Relaxed surfaces of HoScO3 (Pnma)

Miller indices refer to the conventional cell with roughly a = 5.7 Å, b = 7.9 Å, c = 5.4 Å. A slab's termination, or an adsorbate's site, needn't be the most stable one. Unless it was free, the lattice is the bulk crystal's, which may come from another functional.

A (101) slab (12 Ho, 36 O and 12 Sc atoms), relaxed in r2SCAN+rVV10:
60
Lattice="7.8217 0 0 0 7.8574 0 0 0 27.0805" pbc="T T F"
O 0.426 0.63 7.697
O 0.426 3.299 7.697
Ho 6.545 1.964 8.057
Ho 1.997 1.964 8.249
O 4.272 1.964 8.527
O 6.05 4.272 9.255
O 6.05 7.515 9.255
Sc 0.227 4.08 9.533
O 0.934 5.893 9.524
Sc 0.227 7.706 9.533
Sc 4.205 0.021 9.704
Sc 4.205 3.908 9.704
O 2.219 0.557 10.026
O 7.46 1.964 9.976
O 2.219 3.372 10.026
O 3.904 5.893 10.308
Ho 6.074 5.893 11.22
Ho 1.97 5.893 11.435
O 4.646 0.602 11.564
O 4.646 3.327 11.564
O 7.665 4.417 11.621
O 7.665 7.369 11.621
Ho 2.586 1.964 11.781
Ho 6.461 1.964 11.878
O 0.678 1.964 12.841
O 2.391 4.439 13.063
O 2.391 7.347 13.063
O 5.083 5.893 13.207
Sc 0.436 0 13.54
Sc 4.347 0 13.54
Sc 0.436 3.929 13.54
Sc 4.347 3.929 13.54
O 3.611 1.964 13.874
O 6.302 0.51 14.018
O 6.302 3.418 14.018
O 0.194 5.893 14.24
Ho 2.233 5.893 15.202
Ho 6.108 5.893 15.299
O 1.029 0.488 15.459
O 1.029 3.44 15.459
O 4.047 4.531 15.517
O 4.047 7.255 15.517
Ho 6.724 1.964 15.646
Ho 2.62 1.964 15.861
O 4.79 1.964 16.772
O 6.475 4.486 17.055
O 1.234 5.893 17.105
O 6.475 7.3 17.055
Sc 4.488 3.949 17.376
Sc 4.488 7.837 17.376
Sc 0.645 0.152 17.548
Sc 0.645 3.777 17.548
O 7.76 1.964 17.556
O 2.644 0.343 17.825
O 2.644 3.586 17.825
O 4.422 5.893 18.554
Ho 6.697 5.893 18.831
Ho 2.149 5.893 19.024
O 0.446 4.559 19.383
O 0.446 7.228 19.383

A (101) slab (12 Ho, 36 O and 12 Sc atoms), relaxed in r2SCAN+rVV10 with the first 24 atoms held:
60
Lattice="7.8217 0 0 0 7.8574 0 0 0 26.7707" pbc="T T F"
O 0.686 1.964 11.291
O 2.379 4.47 11.575
O 2.379 7.316 11.575
O 5.075 5.893 11.743
Sc 0.436 0 12.034
Sc 4.347 0 12.034
Sc 0.436 3.929 12.034
Sc 4.347 3.929 12.034
O 3.619 1.964 12.325
O 6.315 0.542 12.494
O 6.315 3.387 12.494
O 0.186 5.893 12.778
Ho 2.31 5.893 13.653
Ho 6.067 5.893 13.815
O 1.005 0.542 13.974
O 1.005 3.387 13.974
O 3.996 4.47 14
O 3.996 7.316 14
Ho 6.756 1.964 14.158
Ho 2.691 1.964 14.321
O 4.815 1.964 15.196
O 6.508 4.47 15.48
O 6.508 7.316 15.48
O 1.382 5.893 15.648
O 6.042 4.4 7.872
O 6.042 7.386 7.872
O 0.753 5.893 7.96
Sc 0.179 0.013 8.133
Sc 0.179 3.916 8.133
Sc 4.167 4.057 8.291
Sc 4.167 7.729 8.291
O 7.505 1.964 8.475
O 2.252 0.419 8.591
O 2.252 3.509 8.591
O 3.889 5.893 8.951
Ho 6.128 5.893 9.699
Ho 1.869 5.893 9.888
O 4.653 0.612 10.045
O 4.653 3.316 10.045
O 7.712 4.405 10.098
O 7.712 7.381 10.098
Ho 2.57 1.964 10.21
Ho 6.447 1.964 10.372
Sc 0.636 0.035 15.939
Sc 0.636 3.894 15.939
Sc 4.586 0.016 16.043
Sc 4.586 3.913 16.043
O 7.738 1.964 16.199
O 2.621 0.524 16.451
O 2.621 3.405 16.451
O 4.241 5.893 16.818
Ho 6.443 5.893 17.477
Ho 2.083 5.893 17.619
O 0.321 4.54 17.831
O 0.321 7.246 17.831
O 5.241 0.513 17.937
O 5.241 3.416 17.937
Ho 3.133 1.964 18.043
Ho 7.042 1.964 18.218
O 1.295 1.964 18.962

A (101) slab (20 Ho, 60 O and 20 Sc atoms), relaxed in r2SCAN+rVV10 with the first 36 atoms held:
100
Lattice="7.8217 0 0 0 7.8574 0 0 0 34.89" pbc="T T F"
O 3.619 1.964 13.831
O 6.315 0.542 14
O 6.315 3.387 14
O 0.186 5.893 14.283
Ho 2.31 5.893 15.158
Ho 6.067 5.893 15.321
O 1.005 0.542 15.48
O 1.005 3.387 15.48
O 3.996 4.47 15.506
O 3.996 7.316 15.506
Ho 6.756 1.964 15.664
Ho 2.691 1.964 15.827
O 4.815 1.964 16.702
O 6.508 4.47 16.985
O 6.508 7.316 16.985
O 1.382 5.893 17.154
Sc 0.654 0 17.445
Sc 4.565 0 17.445
Sc 0.654 3.929 17.445
Sc 4.565 3.929 17.445
O 7.748 1.964 17.736
O 2.622 0.542 17.905
O 2.622 3.387 17.905
O 4.315 5.893 18.188
Ho 6.439 5.893 19.063
Ho 2.374 5.893 19.226
O 5.133 0.542 19.384
O 5.133 3.387 19.384
O 0.303 4.47 19.411
O 0.303 7.316 19.411
Ho 3.063 1.964 19.569
Ho 6.82 1.964 19.732
O 1.122 1.964 20.607
O 2.815 4.47 20.89
O 2.815 7.316 20.89
O 5.511 5.893 21.059
O 0.435 0.63 7.7
O 0.435 3.299 7.7
Ho 6.555 1.964 8.063
Ho 2.006 1.964 8.246
O 4.281 1.964 8.523
O 6.061 4.274 9.254
O 6.061 7.512 9.254
Sc 0.236 4.08 9.535
O 0.944 5.893 9.526
Sc 0.236 7.706 9.535
Sc 4.216 0.021 9.698
Sc 4.216 3.908 9.698
O 2.228 0.554 10.022
O 7.469 1.964 9.983
O 2.228 3.374 10.022
O 3.913 5.893 10.303
Ho 6.074 5.893 11.221
Ho 1.984 5.893 11.433
O 4.654 0.597 11.554
O 4.654 3.332 11.554
O 7.677 4.425 11.628
O 7.677 7.361 11.628
Ho 2.586 1.964 11.769
Ho 6.464 1.964 11.893
O 0.693 1.964 12.846
O 2.39 4.451 13.081
O 2.39 7.335 13.081
O 5.079 5.893 13.21
Sc 4.358 0.01 13.541
Sc 0.432 3.94 13.541
Sc 4.358 3.918 13.541
Sc 0.432 7.847 13.541
Sc 0.876 0.011 21.349
Sc 0.876 3.918 21.349
Sc 4.772 3.939 21.349
Sc 4.772 7.847 21.349
O 4.051 1.964 21.68
O 6.74 0.522 21.809
O 6.74 3.406 21.809
O 0.615 5.893 22.045
Ho 2.666 5.893 22.997
Ho 6.544 5.893 23.121
O 1.452 0.496 23.262
O 1.452 3.433 23.262
O 4.475 4.525 23.336
O 4.475 7.261 23.336
Ho 7.146 1.964 23.457
Ho 3.055 1.964 23.669
O 5.217 1.964 24.587
O 6.902 4.483 24.868
O 1.661 5.893 24.907
O 6.902 7.303 24.868
Sc 4.914 3.95 25.192
Sc 4.914 7.836 25.192
Sc 1.072 0.152 25.355
O 0.364 1.964 25.364
Sc 1.072 3.777 25.355
O 3.069 0.345 25.636
O 3.069 3.583 25.636
O 4.848 5.893 26.367
Ho 7.124 5.893 26.644
Ho 2.575 5.893 26.827
O 0.873 4.558 27.19
O 0.873 7.228 27.19
